Relaxed structures from a DFT study of the (323) twin boundary in θ-CuAl2

They can include metastable forms and reference structures, such as a clean host or a free molecule. Learned potentials proposed many of the starting structures, and made any amorphous part.

One form of the boundary (88 Al and 44 Cu atoms), relaxed in r2SCAN:
132
Lattice="7.6847 0 0 -0.8445 9.7513 0 0 0 25.3429" pbc="T T T"
Al 5.669 8.65 0.214
Cu 6.512 3.119 0.316
Al 4.178 4.138 0.336
Al 2.665 8.373 0.835
Cu 0.328 9.399 0.906
Al 1.17 3.859 1
Al 2.684 1.647 1.377
Cu 2.663 5.879 1.455
Al 0.343 6.916 1.496
Al 7.365 1.411 2.015
Cu 5.012 2.391 2.047
Al 5.014 6.657 2.14
Al 6.507 4.428 2.531
Cu 6.506 8.689 2.638
Al 4.161 9.671 2.639
Al 3.5 4.114 3.039
Cu 1.122 5.106 3.186
Al 1.195 9.427 3.303
Al 2.671 7.089 3.675
Cu 3.492 1.711 3.838
Al 1.121 2.653 3.909
Al -0.328 6.911 4.155
Al 5.902 2.475 4.412
Cu 4.979 7.891 4.35
Al 7.353 0.17 4.856
Al 4.982 5.397 4.85
Cu -0.362 4.538 5.171
Al 3.51 9.653 5.272
Al 2.219 4.833 5.392
Cu 1.978 0.955 5.672
Al 1.342 8.2 5.84
Cu 3.38 6.868 6.116
Al 3.892 2.547 6.209
Al 0.049 2.547 6.521
Cu -0.462 6.868 6.613
Al 5.184 8.2 6.889
Cu 5.82 0.955 7.058
Al 6.062 4.833 7.338
Al -0.332 9.653 7.458
Cu 3.481 4.538 7.559
Al 3.51 0.17 7.873
Al 1.14 5.397 7.88
Al 2.059 2.475 8.318
Cu 1.137 7.891 8.38
Al 3.515 6.911 8.575
Al 4.964 2.653 8.821
Cu 7.335 1.711 8.891
Al 6.513 7.089 9.055
Al 5.038 9.427 9.426
Cu 4.964 5.106 9.544
Al -0.343 4.114 9.691
Cu 2.663 8.689 10.091
Al 0.318 9.671 10.091
Al 2.665 4.428 10.199
Al 1.172 6.657 10.59
Al 3.523 1.411 10.714
Cu 1.169 2.391 10.683
Al 4.185 6.916 11.233
Cu 6.506 5.879 11.275
Al 6.526 1.647 11.353
Al 5.013 3.859 11.73
Cu 4.171 9.399 11.824
Al 6.507 8.373 11.895
Cu 2.67 3.119 12.414
Al 0.336 4.138 12.393
Al 1.826 8.65 12.516
Al 1.171 1.101 12.886
Al 2.662 5.613 13.008
Cu 0.328 6.632 12.987
Al 4.176 1.379 13.507
Cu 6.512 0.353 13.577
Al 5.67 5.893 13.671
Al 4.156 8.105 14.048
Cu 4.177 3.873 14.126
Al 6.497 2.835 14.168
Cu 1.828 7.36 14.718
Al -0.525 8.341 14.687
Al 1.826 3.094 14.811
Al 0.333 5.323 15.202
Al 2.68 0.081 15.31
Cu 0.335 1.062 15.31
Al 3.34 5.638 15.71
Cu 5.718 4.645 15.857
Al 5.645 0.324 15.975
Al 4.169 2.663 16.347
Cu 3.348 8.04 16.51
Al 5.719 7.098 16.58
Al 7.168 2.841 16.826
Cu 1.861 1.86 17.021
Al 0.939 7.276 17.084
Al 1.858 4.355 17.522
Al -0.512 9.582 17.528
Cu 7.202 5.213 17.842
Al 3.33 0.099 17.943
Al 4.621 4.918 18.064
Cu 4.863 8.796 18.343
Al 5.498 1.551 18.512
Cu 3.46 2.883 18.788
Al 2.948 7.204 18.88
Al 6.791 7.204 19.192
Cu 7.302 2.883 19.285
Al 1.656 1.551 19.561
Cu 1.02 8.796 19.729
Al 0.778 4.918 20.009
Al 7.172 0.099 20.129
Cu 3.36 5.213 20.23
Al 3.33 9.582 20.545
Al 5.7 4.355 20.551
Al 4.781 7.276 20.989
Cu 5.703 1.86 21.051
Al 3.326 2.841 21.246
Al 1.876 7.098 21.492
Cu -0.494 8.04 21.563
Al 0.327 2.663 21.726
Al 1.803 0.324 22.098
Cu 1.876 4.645 22.215
Al 7.183 5.638 22.363
Al 6.522 0.081 22.762
Cu 4.177 1.062 22.763
Al 4.175 5.323 22.87
Al 5.668 3.094 23.261
Cu 5.671 7.36 23.354
Al 3.317 8.341 23.386
Al 2.655 2.835 23.905
Cu 0.335 3.873 23.946
Al 0.314 8.105 24.024
Al 1.827 5.893 24.401
Cu 2.669 0.353 24.495
Al 0.333 1.379 24.566
Al 6.504 5.613 25.065
Cu 4.171 6.632 25.085
Al 5.014 1.101 25.187

One form of the boundary (88 Al and 44 Cu atoms), relaxed in r2SCAN:
132
Lattice="7.6847 0 0 -0.8445 9.7513 0 0 0 25.3446" pbc="T T T"
Al 7.122 1.002 0.247
Cu 4.778 2.03 0.302
Al 4.769 6.272 0.412
Al 6.28 4.069 0.74
Cu 6.275 8.284 0.883
Al 3.934 9.294 0.927
Al 3.286 3.791 1.404
Cu 0.948 4.803 1.441
Al 0.953 9.02 1.57
Cu 3.29 1.292 2.043
Al 0.969 2.306 2.034
Al 2.429 6.789 1.972
Al 7.082 6.537 2.514
Cu 4.723 7.556 2.596
Al 5.679 2.049 2.655
Cu 7.115 4.081 3.143
Al 6.333 9.555 3.105
Al 4.752 5.117 3.2
Al 3.25 9.269 3.677
Cu 1.797 0.512 3.816
Al 1.727 4.839 3.905
Al 3.309 2.548 4.205
Al 0.804 7.784 4.345
Cu 3.164 6.857 4.515
Al 0.335 2.345 4.66
Cu 5.592 3.36 4.853
Al 5.537 7.671 4.909
Al 5.786 0.943 5.232
Al 7.002 5.398 5.295
Al 3.9 4.87 5.802
Cu -0.604 9.55 5.757
Al 3.415 0.699 6.28
Cu 1.563 5.826 6.372
Al 2.037 3.069 6.579
Cu 1.4 8.315 6.638
Al 3.716 7.333 6.9
Cu 7.469 2.019 7.042
Al 5.201 3.011 7.313
Al 6.865 7.411 7.251
Al 5.264 9.719 7.749
Cu 5.253 5.527 7.799
Al -0.072 4.533 7.889
Al 1.316 0.302 8.222
Cu 2.881 9.078 8.384
Al 2.935 4.799 8.477
Cu 1.343 2.755 8.945
Al 1.448 7.031 8.851
Al 3.674 1.752 9.037
Cu 6.76 6.292 9.514
Al 4.432 7.292 9.53
Al 6.736 2.009 9.59
Al 5.273 4.247 9.997
Cu 5.243 0.02 10.117
Al 6.773 8.781 10.142
Al 0.556 4.519 10.612
Cu 2.89 3.505 10.663
Al 2.054 9.039 10.793
Al 1.387 1.49 11.134
Cu 0.56 7.01 11.242
Al 2.894 5.981 11.297
Cu 6.742 0.741 11.837
Al 4.405 1.761 11.78
Al 5.902 6.247 11.923
Al 4.407 8.479 12.308
Al 6.742 3.215 12.446
Cu 4.399 4.231 12.384
Al -0.282 8.749 12.92
Cu 2.062 7.721 12.974
Al 2.071 3.479 13.084
Al 0.56 5.682 13.412
Al 2.906 0.458 13.599
Cu 0.566 1.467 13.555
Cu 5.892 4.948 14.113
Al 3.554 5.96 14.076
Al 5.887 0.732 14.242
Al 4.411 2.963 14.645
Al 5.872 7.446 14.706
Cu 3.55 8.46 14.716
Al -0.242 3.215 15.187
Cu 2.117 2.195 15.268
Al 1.161 7.702 15.327
Al 0.508 0.197 15.777
Cu -0.275 5.67 15.816
Al 2.088 4.635 15.872
Al 3.59 0.483 16.35
Cu 5.043 9.239 16.488
Al 5.113 4.912 16.577
Al 3.531 7.203 16.878
Al 6.036 1.967 17.017
Cu 3.676 2.895 17.187
Al 6.505 7.406 17.333
Cu 1.248 6.392 17.526
Al 1.303 2.08 17.582
Al 1.054 8.808 17.904
Al -0.162 4.353 17.968
Cu 7.444 0.202 18.429
Al 2.941 4.882 18.474
Cu 5.277 3.925 19.044
Al 3.425 9.052 18.952
Cu 5.44 1.437 19.31
Al 4.803 6.682 19.251
Al 3.124 2.419 19.573
Cu -0.629 7.732 19.714
Al -0.025 2.34 19.924
Al 1.639 6.741 19.986
Al 1.577 0.032 20.421
Cu 1.587 4.224 20.471
Al 6.913 5.218 20.561
Al 5.524 9.45 20.895
Cu 3.959 0.674 21.056
Al 3.905 4.952 21.149
Al 5.392 2.721 21.523
Cu 5.497 6.997 21.617
Al 3.167 8 21.709
Al 2.408 2.459 22.202
Cu 0.08 3.46 22.187
Al 0.104 7.742 22.262
Al 1.567 5.504 22.669
Al 0.067 0.97 22.815
Cu 1.597 9.731 22.789
Al 6.285 5.232 23.284
Cu 3.95 6.247 23.335
Al 4.786 0.712 23.465
Al 5.453 8.261 23.807
Cu 6.281 2.741 23.915
Al 3.946 3.77 23.969
Al 2.435 7.991 24.453
Cu 0.098 9.01 24.509
Al 0.939 3.505 24.595
Al 2.433 1.272 24.98
Cu 2.441 5.521 25.056
Al 0.098 6.537 25.118

One form of the boundary (88 Al and 44 Cu atoms), relaxed in r2SCAN:
132
Lattice="7.6847 0 0 -0.8445 9.7513 0 0 0 25.3435" pbc="T T T"
Al 6.298 1.322 0.2
Cu 6.301 5.567 0.28
Al 3.963 6.588 0.347
Al 3.3 1.052 0.81
Cu 0.957 2.083 0.868
Al 0.944 6.314 0.979
Al 2.457 4.114 1.316
Cu 2.453 8.328 1.455
Al 0.116 9.341 1.481
Al 7.176 3.858 1.988
Cu 4.801 4.845 2.006
Al 4.83 9.071 2.127
Al 6.283 6.835 2.534
Cu 7.163 1.354 2.607
Al 4.836 2.354 2.601
Al 3.231 6.565 3.095
Al 1.868 2.082 3.219
Cu 0.893 7.576 3.155
Cu 3.286 4.122 3.727
Al 2.528 9.599 3.656
Al 0.881 5.143 3.911
Al -0.584 9.282 4.191
Cu 5.671 0.587 4.364
Al 5.642 4.828 4.385
Al 7.219 2.557 4.823
Al 4.661 7.866 4.871
Cu 6.998 6.871 5.091
Al 4.215 2.399 5.245
Cu 1.796 3.338 5.442
Al 1.698 7.754 5.462
Al 1.968 0.931 5.779
Al 3.005 5.417 5.89
Cu 3.293 9.576 6.31
Cu -0.127 4.7 6.372
Al 7.27 0.541 6.792
Al 5.388 5.806 6.903
Al 5.962 2.878 7.219
Cu 5.216 8.214 7.239
Al -0.05 7.275 7.437
Cu 3.578 1.995 7.591
Al 1.241 2.99 7.811
Al 2.955 7.433 7.859
Cu 1.406 5.463 8.318
Al 1.377 9.703 8.297
Al 3.68 4.406 8.49
Al 5.145 0.267 8.77
Al 6.793 4.724 9.026
Cu 6.706 8.998 8.954
Cu 5.158 2.701 9.527
Al 5.288 6.958 9.462
Al 7.496 1.689 9.586
Al 2.863 1.96 10.148
Cu 2.899 6.23 10.075
Al 0.571 7.229 10.081
Al 1.41 4.195 10.554
Al 2.911 8.734 10.694
Cu 0.536 9.721 10.675
Cu 6.717 3.453 11.227
Al 4.38 4.465 11.2
Al 5.877 8.99 11.365
Al 5.209 1.439 11.703
Cu 4.377 6.959 11.813
Al 6.72 5.928 11.872
Al 0.543 1.713 12.335
Cu 2.881 0.691 12.401
Al 2.034 6.197 12.481
Al 0.542 8.43 12.872
Al 2.877 3.163 13.019
Cu 0.539 4.184 12.952
Cu 5.883 7.668 13.54
Al 3.54 8.699 13.481
Al 5.896 3.437 13.65
Al 4.383 5.637 13.988
Cu 4.387 1.423 14.127
Al 6.724 0.41 14.153
Cu 2.039 4.906 14.678
Al -0.336 5.893 14.659
Al 2.01 0.681 14.799
Al 0.557 2.916 15.206
Al 2.004 7.397 15.273
Cu -0.323 8.397 15.279
Cu 5.947 2.175 15.826
Al 3.609 3.186 15.767
Al 4.973 7.669 15.891
Al 4.312 0.152 16.328
Cu 3.554 5.629 16.399
Al 5.96 4.609 16.583
Al 7.424 0.47 16.863
Cu 1.169 9.164 17.036
Al 1.199 4.924 17.056
Al 2.179 1.885 17.542
Al -0.379 7.194 17.494
Cu -0.158 2.88 17.762
Al 2.625 7.352 17.916
Al 5.142 1.997 18.134
Cu 5.044 6.413 18.114
Al 4.872 8.821 18.45
Al 3.835 4.335 18.562
Cu 3.548 0.176 18.982
Cu 6.968 5.051 19.044
Al -0.43 9.21 19.463
Al 1.452 3.945 19.575
Cu 1.624 1.538 19.911
Al 0.878 6.873 19.891
Al 6.89 2.477 20.109
Cu 3.262 7.756 20.263
Al 3.885 2.319 20.531
Al 5.6 6.761 20.483
Al 5.463 0.048 20.969
Cu 5.434 4.289 20.989
Al 3.16 5.345 21.162
Al 1.695 9.484 21.442
Cu 0.134 0.754 21.626
Al 0.047 5.028 21.698
Al 1.552 2.793 22.134
Cu 1.682 7.051 22.199
Al -0.656 8.062 22.258
Cu 3.941 3.522 22.746
Al 6.269 2.522 22.752
Al 3.977 7.792 22.82
Al 5.431 5.556 23.226
Cu 6.304 0.031 23.347
Al 3.929 1.017 23.366
Al 2.46 5.286 23.872
Cu 0.123 6.299 23.899
Al 0.963 0.762 24.037
Al 1.631 8.313 24.375
Cu 2.463 2.793 24.485
Al 0.12 3.823 24.544
Al 6.297 8.039 25.006
Cu 3.959 9.06 25.073
Al 4.807 3.554 25.153

The cleaved cell (88 Al and 44 Cu atoms), relaxed in r2SCAN:
132
Lattice="7.6847 0 0 -0.8445 9.7513 0 0 0 38.3446" pbc="T T F"
Al 1.663 3.546 6.727
Al 2.972 1.296 7.069
Cu 1.39 5.983 7.06
Cu 1.333 8.425 7.066
Al 3.589 7.206 7.203
Cu 7.441 2.034 7.631
Al 6.743 7.389 7.581
Al 5.141 3.011 7.694
Cu 5.127 5.519 8.124
Al 5.266 9.731 8.105
Al -0.307 4.523 8.159
Cu 2.895 9.152 8.717
Al 1.215 0.232 8.792
Al 2.872 4.852 8.849
Cu 1.389 2.766 9.27
Al 1.374 7.139 9.291
Al 3.707 1.752 9.63
Al 4.356 7.27 9.847
Cu 6.69 6.235 9.909
Al 6.712 1.999 10.039
Al 5.189 4.244 10.357
Cu 4.373 9.733 10.545
Al 6.666 8.672 10.598
Al 0.509 4.494 10.962
Cu 2.839 3.535 11.086
Al 2.025 9.04 11.198
Al 1.363 1.511 11.528
Cu 0.513 6.976 11.649
Al 2.869 5.994 11.696
Cu 6.714 0.726 12.259
Al 4.387 1.751 12.251
Al 5.84 6.237 12.316
Al 4.361 8.46 12.723
Al 6.73 3.21 12.829
Cu 4.371 4.221 12.795
Al -0.322 8.718 13.333
Cu 2.015 7.699 13.389
Al 2.043 3.474 13.496
Al 0.524 5.664 13.812
Al 2.877 0.426 14.006
Cu 0.546 1.441 13.954
Cu 5.867 4.925 14.516
Al 3.53 5.95 14.477
Al 5.871 0.707 14.672
Al 4.399 2.936 15.05
Al 5.839 7.423 15.115
Cu 3.521 8.438 15.127
Al -0.274 3.185 15.589
Cu 2.093 2.169 15.662
Al 1.143 7.676 15.746
Al 0.493 0.169 16.196
Cu -0.295 5.643 16.218
Al 2.062 4.604 16.286
Al 3.579 0.468 16.75
Cu 5.024 9.209 16.907
Al 5.096 4.888 16.986
Al 3.512 7.179 17.296
Al 6.01 1.933 17.434
Cu 3.655 2.875 17.577
Al 6.5 7.389 17.735
Cu 1.227 6.358 17.949
Al 1.303 2.044 17.99
Al 1.071 8.784 18.319
Al -0.174 4.303 18.36
Cu 7.45 0.165 18.832
Al 2.937 4.841 18.889
Al 3.461 9.042 19.347
Cu 5.275 3.893 19.438
Al 4.812 6.65 19.664
Cu 5.484 1.414 19.757
Al 3.139 2.366 19.97
Cu -0.592 7.686 20.107
Al 0.021 2.308 20.351
Al 1.675 6.702 20.401
Al 0.765 9.745 20.838
Cu 1.629 4.185 20.907
Al 6.942 5.162 20.957
Al 5.569 9.409 21.304
Cu 3.995 0.643 21.482
Al 3.944 4.916 21.566
Al 5.427 2.697 21.951
Cu 5.546 6.953 22.024
Al 3.211 7.965 22.116
Al 2.455 2.431 22.629
Cu 0.12 3.432 22.614
Al 0.152 7.707 22.671
Al 1.617 5.482 23.08
Al 0.111 0.934 23.224
Cu 1.643 9.696 23.208
Al 6.329 5.202 23.706
Cu 3.997 6.222 23.752
Al 4.833 0.673 23.893
Al 5.505 8.233 24.213
Cu 6.331 2.7 24.34
Al 3.999 3.748 24.396
Al 2.499 7.975 24.887
Cu 0.152 8.977 24.923
Al 0.995 3.479 25.019
Al 2.477 1.242 25.41
Cu 2.5 5.508 25.471
Al 0.141 6.502 25.534
Al 7.174 0.987 26.012
Cu 4.817 1.998 26.061
Al 4.828 6.258 26.187
Al 6.343 4.047 26.499
Cu 6.308 8.268 26.621
Al 3.972 9.283 26.73
Al 3.351 3.756 27.166
Cu 1.04 4.787 27.209
Al 0.982 9.025 27.354
Al 2.489 6.795 27.747
Cu 3.34 1.282 27.826
Al 1.004 2.293 27.804
Al -0.485 6.556 28.237
Al 5.686 2.106 28.44
Cu 4.82 7.559 28.397
Al 6.324 9.592 28.773
Cu 7.197 4.054 28.885
Al 4.825 5.084 28.917
Al 3.239 9.258 29.533
Cu 1.831 0.604 29.572
Al 1.823 4.885 29.733
Al 3.369 2.617 30.032
Cu 3.246 6.841 30.19
Al 0.916 7.832 30.152
Al 0.383 2.378 30.516
Cu 5.666 3.394 30.714
Al 7.046 5.556 30.871
Al 5.459 7.824 30.876
Al 5.734 0.943 31.002
Cu -0.625 9.637 31.152
Al 4.409 5.286 31.618

The cleaved cell (88 Al and 44 Cu atoms), relaxed in r2SCAN:
132
Lattice="7.6847 0 0 -0.8445 9.7513 0 0 0 38.3446" pbc="T T F"
Al 3.728 4.923 6.703
Al 1.581 3.507 7.109
Al 2.973 1.287 7.516
Cu 1.501 6.006 7.489
Cu 1.374 8.482 7.553
Al 3.701 7.379 7.712
Al 5.222 3.002 8
Cu 7.5 2.034 8.083
Al 6.861 7.39 8.07
Cu 5.179 5.531 8.579
Al 5.352 9.719 8.586
Al -0.218 4.551 8.696
Cu 2.94 9.173 9.218
Al 1.289 0.254 9.326
Al 2.877 4.853 9.372
Cu 1.44 2.768 9.743
Al 1.421 7.143 9.77
Al 3.809 1.808 10.039
Cu 6.722 6.251 10.38
Al 4.391 7.28 10.357
Al 6.775 2.027 10.509
Al 5.238 4.249 10.822
Cu 5.275 0.015 11.007
Al 6.709 8.679 11.083
Al 0.546 4.503 11.444
Cu 2.887 3.532 11.548
Al 2.073 9.047 11.683
Al 1.417 1.513 12.019
Cu 0.551 6.98 12.131
Al 2.895 5.987 12.167
Cu 6.76 0.733 12.737
Al 4.423 1.755 12.705
Al 5.883 6.236 12.793
Al 4.413 8.467 13.2
Al 6.769 3.205 13.311
Cu 4.41 4.222 13.266
Al -0.28 8.717 13.816
Cu 2.06 7.697 13.865
Al 2.091 3.464 13.979
Al 0.561 5.65 14.282
Cu 0.589 1.44 14.435
Al 2.921 0.431 14.476
Cu 5.898 4.919 14.995
Al 3.559 5.934 14.97
Al 5.909 0.708 15.149
Al 4.431 2.931 15.528
Al 5.878 7.414 15.587
Cu 3.556 8.428 15.601
Al -0.237 3.175 16.066
Cu 2.136 2.156 16.159
Al 1.172 7.668 16.22
Al 0.527 0.162 16.669
Cu -0.26 5.631 16.691
Al 2.102 4.591 16.774
Al 3.612 0.442 17.24
Cu 5.06 9.194 17.373
Al 5.125 4.869 17.464
Al 3.54 7.166 17.77
Al 6.055 1.921 17.906
Cu 3.693 2.849 18.076
Al 6.517 7.364 18.217
Cu 1.254 6.347 18.425
Al 1.322 2.035 18.474
Al -0.152 4.303 18.846
Al 1.073 8.767 18.793
Cu 7.464 0.157 19.318
Al 2.961 4.836 19.366
Cu 5.297 3.874 19.925
Al 3.437 8.998 19.854
Al 4.822 6.639 20.14
Cu 5.455 1.384 20.201
Al 3.141 2.368 20.46
Cu -0.599 7.68 20.595
Al -0.013 2.304 20.811
Al 1.668 6.697 20.882
Al 0.748 9.744 21.313
Cu 1.613 4.176 21.36
Al 6.936 5.165 21.441
Al 5.551 9.401 21.767
Cu 3.976 0.633 21.961
Al 3.935 4.909 22.037
Al 5.41 2.677 22.415
Cu 5.531 6.95 22.503
Al 3.193 7.959 22.607
Al 2.424 2.418 23.098
Cu 0.099 3.421 23.077
Al 0.136 7.699 23.15
Al 1.603 5.467 23.546
Al 0.084 0.925 23.7
Cu 1.618 9.689 23.694
Al 6.311 5.193 24.18
Cu 3.986 6.215 24.226
Al 4.81 0.667 24.371
Al 5.48 8.23 24.695
Cu 6.3 2.698 24.806
Al 3.968 3.736 24.845
Al 2.485 7.973 25.373
Cu 0.121 8.98 25.41
Al 0.963 3.475 25.479
Al 2.446 1.252 25.88
Cu 2.482 5.497 25.934
Al 0.132 6.503 25.973
Al 7.136 0.984 26.489
Cu 4.79 1.996 26.531
Al 4.806 6.257 26.668
Al 6.315 4.047 26.974
Cu 6.282 8.263 27.108
Al 3.95 9.272 27.221
Al 3.326 3.748 27.617
Cu 1 4.777 27.662
Al 0.959 9.017 27.834
Al 2.474 6.792 28.168
Cu 3.313 1.283 28.296
Al 0.967 2.295 28.275
Al -0.51 6.544 28.656
Al 5.676 2.121 28.89
Cu 4.81 7.544 28.912
Al 6.297 9.607 29.26
Cu 7.169 4.11 29.395
Al 4.671 5.053 29.505
Cu 1.796 0.591 30.041
Al 3.199 9.285 30.01
Al 1.805 4.848 30.131
Al 3.373 2.54 30.544
Cu 3.168 6.85 30.594
Al 0.868 7.835 30.639
Al 0.37 2.387 30.972
Cu 5.666 3.407 31.127
Al 6.689 5.785 31.259
Al 5.222 8.06 31.43
Al 5.688 1.021 31.51
Cu -0.667 9.679 31.642
